Relaxed point defects in TiPd2 (Immm)

Each is one defect in a periodic cell, named by the atoms that it adds and removes. Nearby atoms may have rearranged, and its site needn't be the most stable one. Unless it was free, the lattice is the bulk crystal's, which may come from another functional.

One Pd vacancy (Pd31Ti16), relaxed in r2SCAN:
47
Lattice="1.5382 -8.5591 4.3226 -3.0764 3.4237 8.6451 -9.2291 3.4237 0" pbc="T T T"
Pd -4.61 1.71 1.344
Pd -1.471 -1.594 1.403
Pd -7.765 1.834 1.408
Pd -3.043 -3.429 2.914
Pd -0.013 -3.445 2.907
Pd -6.201 -0.003 2.906
Pd -3.157 -0.024 2.95
Ti -1.538 -1.687 4.242
Ti -7.702 1.748 4.228
Ti -1.534 1.679 4.244
Ti -1.521 -5.168 4.322
Ti -4.594 -5.13 4.292
Ti -7.7 -1.727 4.335
Ti -4.645 -1.736 4.344
Ti -4.618 1.71 4.293
Pd -9.225 3.428 5.47
Pd -9.225 0.025 5.647
Pd -6.208 0.052 5.645
Pd -6.126 3.429 5.642
Pd 0.07 -6.986 5.731
Pd -6.23 -3.554 5.723
Pd -3.024 -3.383 5.652
Pd -3.093 0.01 5.658
Pd -4.538 -5.117 7.245
Pd -1.487 -5.149 7.222
Pd -7.686 -1.708 7.235
Pd -4.654 -1.711 7.215
Pd -1.507 -1.647 7.252
Pd -4.632 1.693 7.276
Pd -7.736 1.778 7.258
Pd -10.727 5.073 7.272
Ti -6.158 -3.447 8.561
Ti -3.058 -3.416 8.589
Ti -9.223 0.008 8.6
Ti -6.151 0.021 8.647
Ti -6.164 3.418 8.63
Ti -3.094 -0.006 8.653
Ti -9.256 3.444 8.71
Pd -1.505 -5.166 9.982
Pd -4.651 -1.766 9.956
Pd -7.705 -1.718 9.978
Pd -10.782 1.677 9.983
Pd -7.694 1.689 9.988
Pd -6.188 -3.475 11.578
Pd -3.085 -3.422 11.598
Pd -9.221 0.011 11.602
Ti -1.531 -5.153 12.833
